Relaxed structures from a DFT study of interstitial H near the interface of Si3N4 on Si(001)

They can include metastable forms and reference structures, such as a clean host or a free molecule. Learned potentials proposed many of the starting structures, and made any amorphous part.

A periodic cell (H19N72Si163, charge -1), relaxed in r2SCAN:
254
Lattice="11.5491 0 0 0 11.5491 0 0.5542 0.4135 28.1478" pbc="T T T"
N 6.871 3.534 0.025
Si 6.583 8.954 0.049
N 11.407 5.033 0.087
N 6.575 10.642 0.12
H 0.137 5.984 0.299
N 4.05 3.94 0.466
N 4.176 0.243 0.559
Si 9.689 0.46 0.801
Si 9.931 4.567 0.989
Si 9.716 8.473 0.975
Si 2.493 3.459 1.156
Si 5.654 3.799 1.217
Si 2.565 11.508 1.238
Si 2.855 7.691 1.301
Si 5.653 11.418 1.409
Si 5.238 7.821 1.538
Si 9.977 2.376 2.221
Si 2.126 5.666 2.356
Si 9.793 6.404 2.385
H 0.271 11.447 2.428
Si 5.904 5.804 2.518
Si 2.209 9.589 2.531
Si 9.543 10.216 2.455
Si 6.002 1.918 2.582
Si 2.267 1.795 2.704
Si 5.698 9.674 2.927
Si 0.125 10.204 3.471
Si 8.045 2.168 3.728
Si 0.206 6.139 3.737
Si 0.212 2.203 3.792
Si 7.892 6.055 3.777
Si 3.975 5.778 3.891
Si 7.795 9.834 3.955
Si 4.147 1.938 4.05
Si 3.826 9.714 4.215
Si 7.938 4.083 5.122
Si 0.188 4.165 5.099
Si 0.18 8.092 5.083
Si 0.153 0.275 5.184
Si 7.892 0.266 5.221
Si 4.05 3.932 5.304
Si 3.942 7.696 5.337
Si 7.868 7.884 5.256
Si 3.997 0.117 5.477
Si 9.84 4.074 6.517
Si 9.856 7.86 6.528
Si 9.81 0.178 6.596
Si 2.061 4.047 6.562
Si 6.024 4.038 6.562
Si 1.985 7.84 6.595
Si 5.934 7.835 6.601
Si 2.003 0.199 6.676
Si 6.005 0.185 6.674
Si 9.812 2.155 7.907
Si 9.809 5.966 7.932
Si 9.808 9.761 7.939
Si 5.975 2.148 7.973
Si 2.038 2.156 7.971
Si 2.064 5.945 7.961
Si 5.97 5.934 7.967
Si 2.07 9.759 7.96
Si 5.972 9.757 7.971
Si 4.005 2.16 9.288
Si 7.91 2.155 9.309
Si 11.687 2.153 9.34
Si 11.712 5.936 9.33
Si 4.01 5.958 9.291
Si 7.891 5.95 9.315
Si 7.889 9.742 9.332
Si 11.719 9.75 9.34
Si 4.016 9.778 9.299
Si 4.018 0.19 10.588
Si 7.893 0.187 10.595
Si 11.718 0.178 10.618
Si 4.002 4.072 10.682
Si 7.879 4.068 10.714
Si 11.716 4.065 10.735
Si 7.872 7.824 10.737
Si 11.728 7.822 10.738
Si 4.017 7.852 10.696
Si 5.952 0.228 11.916
Si 2.105 0.209 11.951
Si 5.916 4.085 12.044
Si 9.801 11.676 11.961
Si 2.111 4.082 12.093
Si 9.799 4.073 12.088
Si 2.119 7.836 12.116
Si 5.919 7.835 12.098
Si 9.799 7.789 12.103
Si 2.147 2.106 13.35
Si 5.885 2.128 13.313
Si 9.809 2.061 13.264
Si 2.076 9.86 13.327
Si 5.978 9.876 13.274
Si 9.798 9.762 13.35
Si 2.142 5.935 13.597
Si 5.883 5.917 13.556
Si 9.804 5.922 13.588
Si 7.857 2.021 14.528
Si 11.73 2.025 14.592
Si 4.048 10.025 14.57
Si 7.865 9.742 14.674
Si 11.71 9.783 14.712
Si 4.028 2.194 14.789
Si 7.813 5.849 14.916
Si 11.765 5.928 14.984
Si 4.028 5.93 15.111
Si 7.854 11.721 15.923
Si 4.123 8.224 15.973
Si 11.646 11.728 16.021
Si 4.016 0.282 16.126
Si 7.874 3.745 16.074
Si 11.724 3.794 16.095
Si 7.774 7.87 16.145
Si 11.844 7.981 16.244
Si 4.002 3.809 16.569
H 9.616 9.791 17.134
Si 9.687 0.681 17.285
Si 9.804 3.156 17.28
Si 9.745 8.302 17.307
Si 2.363 8.682 17.398
Si 6.034 11.704 17.386
Si 1.996 11.789 17.401
Si 5.911 8.533 17.465
Si 6.18 3.222 17.64
Si 1.817 3.312 17.73
N 6.078 10.136 18.183
N 2.116 10.25 18.263
N 1.635 1.643 18.482
N 6.29 1.553 18.452
N 2.777 7.439 18.553
N 5.664 7.381 18.745
H 6.388 6.669 18.803
N 9.817 4.001 18.869
N 6.662 4.34 18.941
N 1.35 4.53 18.939
H 11.592 7.185 18.907
H 6.814 10.099 18.899
N 4.03 5.105 19.434
Si 4.188 6.839 19.411
N 11.138 9.892 19.443
Si 9.934 11.158 19.402
Si 1.363 7.337 19.547
Si 9.828 8.715 19.613
Si 8.239 4.07 19.668
Si 11.344 4.251 19.756
Si 1.251 10.152 19.796
Si 0.792 1.369 20.051
N 8.754 10.079 20.12
N 10.678 0.872 20.227
Si 6.429 1.688 20.212
Si 5.383 4.306 20.185
Si 2.484 4.897 20.263
H 10.058 1.653 20.411
N 7.839 2.621 20.608
N 1.641 8.737 20.556
N 5.119 2.708 20.694
N 0.516 2.928 20.654
N 1.757 6.335 20.821
N 1.6 11.538 20.81
H 4.016 10.268 20.865
N 9.305 7.761 20.982
H 6.142 8.67 21.029
N 8.407 5.05 21.083
N 4.167 7.177 21.186
N 10.965 5.07 21.265
N 6.004 0.562 21.496
Si 2.59 7.73 21.537
H 6.534 5.795 21.605
Si 8.361 9.217 21.6
N 5.794 5.106 21.662
Si 9.609 6.152 21.683
N 6.634 9.219 21.732
N 3.106 4.377 21.809
N 4 10.399 21.878
Si 11.263 3.49 22.043
Si 8.315 3.588 21.991
Si 4.899 1.798 22.151
Si 4.299 5.707 22.214
Si 2.665 11.475 22.233
Si 5.713 10.573 22.289
N 3.184 1.579 22.357
N 9.799 2.776 22.374
H 11.611 8.773 22.497
Si 2.519 3.11 22.834
H 11.044 11.564 22.8
N 11.322 7.971 23.045
N 2.424 8.083 23.122
N 0.836 3.045 23.213
N 8.981 9.54 23.225
N 9.304 6.417 23.415
N 8.007 3.808 23.701
N 8.236 0.945 23.846
N 5.456 2.036 23.806
Si 9.834 8.086 23.831
N 2.111 10.841 23.808
N 10.908 11.522 23.809
Si 9.121 2.413 23.9
N 4.231 5.949 23.915
Si 1.116 7.434 23.941
N 6.065 10.823 23.995
N 1.369 5.791 24.093
H 4.449 7.924 24.241
Si 9.243 11.082 24.176
Si 2.682 9.251 24.326
Si 6.602 0.882 24.437
N 3.097 3.533 24.369
H 0.611 5.279 24.538
Si 8.404 5.324 24.479
Si 2.837 5.205 24.748
N 4.317 8.826 24.689
Si 12.001 2.748 24.839
Si 0.812 11.543 24.782
N 7.054 6.299 24.877
Si 5.508 5.639 25.018
N 10.294 2.515 25.065
Si 4.48 2.796 25.065
N 1.415 8.441 25.331
Si 5.576 9.769 25.287
N 1.311 1.491 25.527
N 10.112 8.402 25.549
N 5.252 4.138 25.788
N 8.818 10.839 25.846
N 11.961 4.087 25.901
N 9.126 4.882 26.008
N 6.587 1.009 26.176
N 11.899 10.723 26.155
N 3.937 1.73 26.3
Si 10.319 3.721 26.253
N 6.993 8.841 26.266
Si 11.676 9.048 26.276
Si 8.828 9.226 26.345
Si 6.78 7.079 26.438
N 2.826 5.339 26.485
N 4.761 10.583 26.514
N 5.205 6.518 26.562
Si 2.322 1.716 26.942
Si 8.013 0.399 27.025
Si 5.05 0.639 26.995
H 4.059 10.04 27
Si 4.455 5.062 27.073
Si 1.429 4.576 27.165
H 10.283 3.262 27.637
Si 8.597 5.086 27.684
N 7.804 6.584 27.677
Si 12.003 11.095 27.844
N 9.041 1.359 27.868
N 2.076 3.183 27.934
H 3.024 8.281 28.018
N 8.854 8.994 28.046
N 11.608 9.257 28.037
N 2.058 11.883 27.983
H 7.77 2.98 28.119
H 8.394 7.316 28.065

A periodic cell (H19N72Si163, charge -1), relaxed in r2SCAN:
254
Lattice="11.5491 0 0 0 11.5491 0 0.5542 0.4135 28.1478" pbc="T T T"
N 6.885 3.547 0.003
H 11.354 5.984 0.024
Si 6.553 8.962 0.038
N 6.551 10.649 0.104
N 11.546 5.007 0.214
H 9.065 5.018 0.26
N 4.066 3.93 0.438
N 4.16 0.221 0.57
Si 9.728 0.417 0.8
Si 9.692 8.436 0.935
Si 2.516 3.471 1.177
Si 5.667 3.801 1.199
Si 2.554 11.504 1.246
Si 2.844 7.697 1.346
Si 5.652 11.417 1.411
Si 5.233 7.826 1.544
Si 10.819 4.466 1.743
Si 10.046 2.246 2.296
Si 2.17 5.638 2.354
Si 9.777 6.424 2.364
Si 5.915 5.796 2.512
Si 9.653 10.149 2.483
Si 6.031 1.914 2.567
Si 2.177 9.609 2.579
Si 2.296 1.786 2.715
Si 5.735 9.671 2.926
Si 8.071 2.113 3.739
Si 0.208 5.907 3.653
Si 7.913 6.017 3.756
Si 0.115 9.797 3.78
Si 0.255 2.033 3.866
Si 3.999 5.768 3.897
Si 7.845 9.813 3.954
Si 4.183 1.909 4.053
Si 3.859 9.711 4.222
Si 0.24 4.03 5.142
Si 7.978 4.043 5.117
Si 0.205 7.82 5.139
Si 0.216 0.114 5.241
Si 7.922 0.227 5.245
Si 7.883 7.846 5.239
Si 4.08 3.908 5.303
Si 3.977 7.682 5.336
Si 4.04 0.097 5.496
Si 9.875 4.014 6.529
Si 9.846 7.82 6.549
Si 9.84 0.127 6.618
Si 2.106 3.981 6.594
Si 6.059 4 6.555
Si 2.044 7.815 6.629
Si 5.963 7.813 6.606
Si 2.061 0.141 6.72
Si 6.042 0.145 6.698
Si 9.838 2.109 7.921
Si 9.838 5.914 7.937
Si 2.081 2.104 8.004
Si 6.006 2.116 7.98
Si 2.087 5.897 7.966
Si 5.995 5.9 7.958
Si 2.115 9.717 8.003
Si 5.999 9.721 7.991
Si 9.826 9.718 7.959
Si 4.044 2.115 9.308
Si 7.935 2.116 9.321
Si 0.187 5.903 9.335
Si 4.036 5.925 9.29
Si 7.912 5.918 9.313
Si 4.054 9.739 9.334
Si 11.714 2.117 9.351
Si 0.193 9.712 9.353
Si 7.909 9.709 9.354
Si 4.047 11.703 10.613
Si 7.908 11.704 10.612
Si 11.736 11.693 10.628
Si 4.022 4.04 10.684
Si 7.899 4.037 10.715
Si 11.735 4.033 10.74
Si 4.041 7.81 10.713
Si 7.889 7.788 10.746
Si 11.747 7.787 10.749
Si 5.973 0.2 11.936
Si 2.123 0.18 11.958
Si 5.933 4.061 12.046
Si 9.817 11.649 11.968
Si 9.815 4.049 12.09
Si 2.129 4.057 12.095
Si 2.137 7.806 12.123
Si 5.938 7.802 12.111
Si 9.815 7.761 12.11
Si 9.819 2.038 13.265
Si 5.894 2.106 13.318
Si 2.089 9.833 13.329
Si 5.99 9.847 13.284
Si 2.158 2.081 13.35
Si 9.807 9.737 13.355
Si 2.153 5.909 13.602
Si 5.895 5.889 13.565
Si 9.815 5.897 13.594
Si 7.866 2.003 14.528
Si 11.739 2.01 14.59
Si 4.057 10.006 14.575
Si 7.873 9.72 14.681
Si 11.72 9.766 14.71
Si 4.033 2.178 14.791
Si 7.822 5.829 14.922
Si 11.773 5.911 14.986
Si 4.034 5.91 15.117
Si 7.854 11.705 15.923
Si 4.123 8.208 15.978
Si 11.649 11.715 16.017
Si 4.015 0.268 16.128
Si 7.871 3.727 16.073
Si 11.721 3.779 16.091
Si 7.772 7.85 16.149
Si 11.845 7.969 16.241
Si 3.993 3.793 16.569
H 9.618 9.786 17.114
Si 9.688 0.676 17.274
Si 9.8 3.144 17.275
Si 9.744 8.297 17.294
Si 2.356 8.678 17.394
Si 6.03 11.69 17.385
Si 1.991 11.785 17.403
Si 5.908 8.52 17.468
Si 6.167 3.209 17.631
Si 1.804 3.302 17.729
N 6.076 10.124 18.183
N 2.109 10.244 18.262
N 6.278 1.544 18.448
N 1.619 1.638 18.488
N 2.764 7.433 18.548
N 5.654 7.372 18.749
H 6.375 6.657 18.81
N 9.807 3.989 18.865
N 6.644 4.333 18.928
N 1.329 4.518 18.936
H 11.576 7.178 18.895
H 6.816 10.09 18.896
N 4.009 5.101 19.429
Si 4.171 6.834 19.406
N 11.122 9.902 19.436
Si 9.921 11.169 19.391
Si 1.345 7.332 19.536
Si 9.811 8.727 19.591
Si 8.223 4.065 19.651
Si 11.326 4.245 19.758
Si 1.235 10.151 19.789
Si 0.773 1.371 20.056
N 8.732 10.091 20.094
N 10.657 0.878 20.233
Si 6.41 1.689 20.206
Si 5.365 4.304 20.172
Si 2.461 4.89 20.256
H 10.036 1.659 20.412
N 1.618 8.732 20.545
N 7.822 2.621 20.599
N 5.097 2.71 20.684
N 0.5 2.929 20.672
N 1.737 6.331 20.812
N 1.578 11.535 20.807
H 3.99 10.269 20.862
N 9.283 7.776 20.957
H 6.118 8.676 21.025
N 8.383 5.056 21.058
N 4.146 7.173 21.178
N 10.941 5.077 21.259
N 5.98 0.571 21.491
Si 2.569 7.727 21.525
H 6.495 5.806 21.595
Si 8.34 9.236 21.575
N 5.768 5.104 21.653
Si 9.58 6.166 21.652
N 6.614 9.234 21.719
N 3.072 4.365 21.801
N 3.978 10.405 21.874
Si 8.288 3.598 21.975
Si 4.87 1.805 22.144
Si 11.239 3.503 22.055
Si 4.264 5.696 22.195
Si 2.641 11.479 22.227
Si 5.692 10.585 22.28
N 3.153 1.582 22.35
N 9.771 2.798 22.387
H 11.595 8.768 22.456
Si 2.479 3.106 22.837
H 11.022 11.632 22.8
N 11.299 7.982 23.024
N 2.396 8.088 23.107
N 0.794 3.06 23.245
N 8.966 9.574 23.196
N 9.257 6.453 23.372
N 7.957 3.837 23.675
N 8.212 0.977 23.845
N 5.425 2.043 23.801
Si 9.805 8.111 23.795
N 2.083 10.856 23.804
N 10.884 11.571 23.809
Si 9.082 2.456 23.912
N 4.172 5.945 23.888
Si 1.088 7.438 23.921
N 6.045 10.846 23.982
N 1.323 5.792 24.094
H 4.43 7.954 24.208
Si 9.222 11.114 24.159
Si 2.65 9.259 24.31
Si 6.58 0.901 24.434
N 3.068 3.527 24.366
Si 8.339 5.375 24.417
H 0.562 5.3 24.553
Si 2.796 5.198 24.735
N 4.29 8.849 24.665
N 6.979 6.347 24.804
Si 0.791 11.571 24.778
Si 11.943 2.778 24.881
Si 5.453 5.647 24.976
N 10.232 2.576 25.105
Si 4.455 2.803 25.062
N 1.386 8.441 25.312
Si 5.543 9.801 25.267
N 10.077 8.415 25.517
N 1.27 1.515 25.553
N 5.244 4.147 25.764
N 8.801 10.856 25.827
N 9.07 4.969 25.934
N 11.912 4.114 25.963
N 11.884 10.726 26.138
N 6.576 1.023 26.179
N 6.946 8.886 26.222
Si 11.642 9.05 26.24
N 3.919 1.744 26.312
Si 10.25 3.807 26.283
Si 8.793 9.242 26.315
Si 6.68 7.143 26.355
N 2.809 5.314 26.466
N 5.127 6.541 26.499
N 4.723 10.605 26.496
Si 8.008 0.401 27.024
Si 5.035 0.647 27
Si 2.304 1.721 26.958
H 4.028 10.057 26.986
Si 4.441 5.066 27.05
Si 1.441 4.563 27.194
Si 8.466 5.172 27.559
N 7.639 6.636 27.619
H 10.063 3.443 27.683
Si 12.002 11.062 27.825
N 9.066 1.311 27.893
N 2.076 3.174 27.966
H 8.282 7.321 28.007
N 8.824 9.002 28.015
N 11.584 9.229 27.999
N 2.043 11.872 27.995
H 7.827 3.011 28.116
H 3.007 8.29 28.064

A periodic cell (H19N72Si163, charge +1), relaxed in r2SCAN:
254
Lattice="11.5491 0 0 0 11.5491 0 0.5542 0.4135 28.1478" pbc="T T T"
Si 6.591 8.943 0.045
H 8.06 1.793 0.061
N 6.601 10.646 0.136
H 0.606 2.458 0.364
N 3.977 3.922 0.445
N 4.16 0.223 0.571
Si 9.757 0.384 0.886
Si 9.755 8.392 0.93
Si 9.548 4.189 1.049
Si 2.475 3.58 1.236
Si 5.572 3.747 1.175
Si 2.545 11.553 1.237
Si 2.818 7.755 1.289
Si 5.64 11.393 1.423
Si 5.215 7.82 1.527
Si 9.831 6.218 2.208
Si 9.792 2.214 2.42
Si 2.118 5.738 2.356
Si 5.896 5.775 2.463
Si 9.609 10.09 2.489
Si 5.951 1.894 2.589
Si 2.153 9.652 2.557
Si 2.225 1.831 2.71
Si 5.7 9.648 2.928
Si 0.157 6.011 3.673
Si 7.918 5.982 3.691
Si 0.16 2.109 3.834
Si 0.091 9.859 3.766
Si 7.916 2.053 3.869
Si 3.984 5.748 3.871
Si 7.799 9.796 3.964
Si 4.103 1.914 4.07
Si 3.821 9.714 4.213
Si 0.163 4.088 5.117
Si 7.907 4.056 5.126
Si 0.138 7.886 5.121
Si 0.142 0.178 5.22
Si 7.856 7.808 5.204
Si 7.835 0.171 5.305
Si 4.029 3.915 5.304
Si 3.94 7.674 5.305
Si 3.974 0.092 5.497
Si 9.808 4.036 6.524
Si 9.793 7.828 6.547
Si 9.786 0.143 6.627
Si 2.046 4.008 6.566
Si 6 4.011 6.569
Si 2.002 7.808 6.593
Si 5.928 7.794 6.577
Si 5.958 0.131 6.728
Si 1.991 0.166 6.705
Si 9.796 2.128 7.924
Si 9.798 5.927 7.942
Si 2.023 2.128 7.989
Si 5.959 2.12 7.985
Si 2.036 5.908 7.96
Si 5.948 5.908 7.965
Si 2.048 9.723 7.973
Si 5.947 9.696 7.987
Si 9.789 9.729 7.962
Si 3.991 2.133 9.3
Si 7.893 2.13 9.321
Si 3.989 5.936 9.291
Si 7.871 5.93 9.315
Si 11.697 5.912 9.342
Si 3.996 9.729 9.314
Si 7.866 9.711 9.346
Si 11.673 2.13 9.354
Si 11.703 9.713 9.358
Si 4.005 0.156 10.591
Si 7.879 0.162 10.602
Si 11.706 11.701 10.624
Si 3.984 4.05 10.685
Si 7.867 4.049 10.717
Si 11.705 4.042 10.746
Si 3.995 7.817 10.715
Si 7.858 7.797 10.748
Si 11.716 7.794 10.757
Si 5.938 0.206 11.92
Si 2.094 0.186 11.958
Si 5.903 4.071 12.045
Si 9.789 11.655 11.965
Si 2.1 4.065 12.103
Si 9.785 4.058 12.092
Si 2.105 7.812 12.137
Si 5.905 7.811 12.108
Si 9.784 7.767 12.113
Si 9.798 2.045 13.264
Si 5.875 2.112 13.311
Si 2.067 9.843 13.338
Si 5.97 9.858 13.279
Si 2.14 2.087 13.355
Si 9.79 9.745 13.354
Si 2.132 5.915 13.613
Si 5.873 5.897 13.565
Si 9.795 5.904 13.597
Si 7.848 2.012 14.528
Si 11.719 2.016 14.593
Si 4.044 10.019 14.576
Si 7.86 9.732 14.676
Si 11.699 9.771 14.719
Si 4.023 2.187 14.792
Si 7.805 5.838 14.921
Si 11.754 5.917 14.994
Si 4.023 5.917 15.123
Si 7.853 11.713 15.924
Si 4.124 8.217 15.972
Si 11.636 11.721 16.021
Si 4.019 0.28 16.133
Si 7.875 3.737 16.074
Si 11.719 3.785 16.098
Si 7.772 7.861 16.145
Si 11.835 7.972 16.252
Si 4.006 3.798 16.579
H 9.605 9.782 17.146
Si 9.682 0.68 17.29
Si 9.801 3.157 17.29
Si 9.737 8.293 17.316
Si 2.362 8.681 17.39
Si 6.041 11.7 17.395
Si 1.991 11.789 17.393
Si 5.914 8.533 17.462
Si 6.197 3.217 17.65
Si 1.815 3.308 17.729
N 6.078 10.132 18.186
N 2.107 10.249 18.251
N 6.318 1.549 18.461
N 1.623 1.64 18.477
N 2.786 7.436 18.541
N 5.676 7.378 18.738
H 6.4 6.667 18.794
N 9.815 4.012 18.878
N 1.352 4.53 18.937
H 11.594 7.176 18.901
H 6.808 10.09 18.908
N 6.681 4.333 18.955
N 4.043 5.105 19.421
Si 4.199 6.838 19.396
N 11.129 9.89 19.448
Si 9.925 11.154 19.406
Si 1.369 7.335 19.532
Si 9.822 8.711 19.624
Si 8.25 4.073 19.698
Si 11.344 4.262 19.755
Si 1.245 10.152 19.782
Si 0.777 1.367 20.041
N 8.746 10.077 20.131
N 10.664 0.865 20.245
Si 6.462 1.691 20.218
Si 5.391 4.307 20.182
Si 2.493 4.906 20.244
H 10.042 1.657 20.374
N 1.646 8.738 20.534
N 7.868 2.62 20.643
N 0.49 2.924 20.641
N 5.143 2.706 20.689
N 1.769 6.342 20.813
N 1.594 11.538 20.801
H 4.027 10.235 20.879
N 9.308 7.769 21.013
N 8.41 5.048 21.121
H 6.137 8.644 21.089
N 4.181 7.179 21.176
N 10.969 5.075 21.273
N 6.036 0.571 21.511
Si 2.606 7.742 21.512
H 6.533 5.794 21.607
Si 8.362 9.229 21.613
N 5.796 5.102 21.666
Si 9.613 6.155 21.7
N 3.113 4.369 21.78
N 6.638 9.22 21.766
N 4.015 10.417 21.885
Si 11.26 3.487 22.037
Si 8.318 3.588 22.037
Si 4.911 1.8 22.135
Si 4.296 5.705 22.202
Si 2.671 11.489 22.206
N 3.2 1.579 22.328
Si 5.727 10.588 22.29
H 11.6 8.778 22.431
N 9.807 2.807 22.468
Si 2.523 3.102 22.791
H 11.009 11.707 22.809
N 11.334 8.014 23.042
N 2.446 8.168 23.082
N 0.842 3.016 23.187
N 8.987 9.576 23.25
N 9.319 6.437 23.446
N 5.458 2.042 23.806
N 7.995 3.84 23.754
Si 9.849 8.111 23.826
N 2.123 10.895 23.81
N 10.901 11.604 23.82
N 8.262 1 23.926
N 1.443 5.845 23.944
N 4.223 5.948 23.907
Si 1.156 7.481 23.891
Si 9.144 2.488 24.011
N 6.093 10.852 24.005
H 0.636 5.309 24.234
H 4.46 7.962 24.216
Si 9.255 11.122 24.187
N 3.109 3.522 24.321
Si 2.7 9.3 24.305
Si 6.612 0.913 24.436
Si 8.392 5.365 24.503
Si 2.813 5.182 24.725
N 4.33 8.851 24.69
Si 11.995 2.837 24.826
Si 0.817 11.597 24.755
N 7.036 6.342 24.886
Si 4.482 2.824 25.03
Si 5.493 5.662 25.002
N 10.299 2.638 25.213
N 1.444 8.461 25.311
Si 5.583 9.799 25.276
N 1.289 1.554 25.528
N 10.132 8.426 25.551
N 12.041 4.292 25.693
N 5.279 4.142 25.778
N 8.854 10.864 25.892
N 9.076 4.936 26.07
N 11.919 10.75 26.127
N 6.585 1.044 26.2
Si 11.702 9.062 26.238
N 3.944 1.792 26.329
Si 10.459 3.984 26.295
N 6.998 8.871 26.28
Si 6.74 7.109 26.44
Si 8.845 9.23 26.351
N 2.82 5.21 26.452
N 4.761 10.616 26.504
N 5.172 6.525 26.563
Si 2.327 1.717 26.876
Si 5.038 0.66 27.003
Si 4.403 5.068 27.042
H 4.07 10.056 26.988
Si 7.983 11.924 27.005
H 6.598 3.593 27.104
Si 1.232 4.731 27.189
Si 8.359 5.022 27.673
N 7.72 6.6 27.715
Si 12.01 11.085 27.801
N 9.078 1.353 27.889
N 7.131 3.866 27.936
N 11.084 4.15 27.868
N 1.972 3.228 27.994
H 1.103 5.976 28.007
H 8.421 7.265 28.024
H 2.988 8.321 28.005
N 11.626 9.284 28.008
N 2.026 11.947 27.988
N 8.867 8.985 28.052
